Relaxed surfaces of ScNi3Ga2 (P-3m1)

Miller indices refer to the conventional cell with roughly a = 4.2 Å, c = 5.1 Å. A slab's termination, or an adsorbate's site, needn't be the most stable one. Unless it was free, the lattice is the bulk crystal's, which may come from another functional.

A (10-12) slab (10 Ga, 15 Ni and 5 Sc atoms), relaxed in r2SCAN:
30
Lattice="4.0858 0 0 0 9.0161 0 0 0 24.7836" pbc="T T F"
Ga 2.043 1.258 7.252
Ni 0 0.313 7.924
Sc 0 3.235 8.116
Ni 0 6.596 8.142
Ni 2.043 8.008 8.258
Ga 2.043 5.45 8.373
Ni 2.043 3.535 9.811
Ga 0 8.033 9.927
Sc 2.043 0.9 10.048
Ni 0 5.203 10.246
Ni 2.043 6.797 10.42
Ga 0 2.827 10.94
Ni 0 0.606 11.873
Ga 2.043 4.922 11.86
Ni 2.043 2.415 12.392
Sc 0 6.923 12.392
Ni 0 4.224 12.91
Ga 2.043 8.924 12.923
Ga 0 2.003 13.843
Ni 2.043 7.048 14.363
Ni 0 8.643 14.538
Sc 2.043 3.93 14.735
Ga 0 5.813 14.856
Ni 2.043 1.295 14.973
Ga 2.043 8.396 16.411
Ni 2.043 5.838 16.525
Ni 0 7.25 16.642
Sc 0 1.594 16.668
Ni 0 4.517 16.86
Ga 2.043 3.571 17.532

A (01-13) slab (28 Ga, 42 Ni and 14 Sc atoms), relaxed in r2SCAN with the first 30 atoms held:
84
Lattice="8.1716 0 0 -2.0429 11.9955 0 0 0 26.4352" pbc="T T F"
Ga 2.043 5.983 11.216
Ga 6.129 5.983 11.216
Sc 2.043 3.131 11.57
Sc 6.129 3.131 11.57
Ga 2.043 0.28 11.923
Ga 6.129 0.28 11.923
Ni 0 1.374 12.377
Ni 4.086 1.374 12.377
Ni 2.043 8.02 12.41
Ni 6.129 8.02 12.41
Ni 2.043 10.695 12.394
Ni 6.129 10.695 12.394
Ga 0 9.114 12.864
Ga 4.086 9.114 12.864
Sc 0 6.263 13.218
Sc 4.086 6.263 13.218
Ga 0 3.411 13.571
Ga 4.086 3.411 13.571
Ni 2.043 1.83 14.042
Ni 6.129 1.83 14.042
Ni 2.043 4.505 14.025
Ni 6.129 4.505 14.025
Ni 0 11.151 14.058
Ni 4.086 11.151 14.058
Ga 0 0.25 14.512
Ga 4.086 0.25 14.512
Sc 2.043 9.394 14.865
Sc 6.129 9.394 14.865
Ga 2.043 6.542 15.219
Ga 6.129 6.542 15.219
Ni -0.002 0.951 7.862
Ga 0.021 11.635 8.08
Ga 4.064 11.634 8.08
Sc 0.001 8.718 8.272
Sc 4.085 8.713 8.273
Ni 6.128 10.423 8.408
Ni 2.043 10.424 8.537
Ga -0.003 5.867 8.679
Ga 4.088 5.864 8.697
Ni 2.045 1.965 8.883
Ni 6.125 1.965 8.886
Ga 0 3.173 9.026
Ni 2.042 7.065 9.03
Ni 6.129 7.075 9.049
Ga 4.085 3.17 9.139
Ni 2.049 4.519 9.272
Ni 6.123 4.517 9.27
Sc 4.085 0.481 9.913
Sc 0 0.328 10.064
Ga 6.131 9.102 10.346
Ga 2.041 9.044 10.371
Ni 4.066 10.35 10.459
Ni 0.021 10.353 10.458
Ni -0.009 7.542 10.758
Ni 4.094 7.551 10.761
Ni 0 4.804 10.883
Ni 4.086 4.837 10.937
Ni 4.086 7.688 15.499
Ni 0 7.721 15.552
Ni 0.009 4.983 15.677
Ni 4.077 4.974 15.674
Ni -0.021 2.172 15.978
Ni 4.106 2.175 15.976
Ga 2.04 3.423 16.089
Ga 6.13 3.481 16.064
Sc 2.043 0.201 16.371
Sc 6.129 0.049 16.522
Ni 2.049 8.008 17.165
Ni 6.123 8.007 17.164
Ga 4.086 9.355 17.296
Ni 2.043 5.45 17.386
Ni 6.129 5.46 17.405
Ga 0 9.352 17.409
Ni 2.046 10.56 17.549
Ni 6.127 10.56 17.552
Ga 4.084 6.661 17.738
Ga 0.003 6.659 17.756
Ni 6.129 2.101 17.898
Ni 2.044 2.102 18.027
Sc -0.001 3.807 18.164
Sc 4.086 3.812 18.162
Ga -0.021 0.89 18.355
Ga 4.107 0.891 18.355
Ni 0.002 11.574 18.574
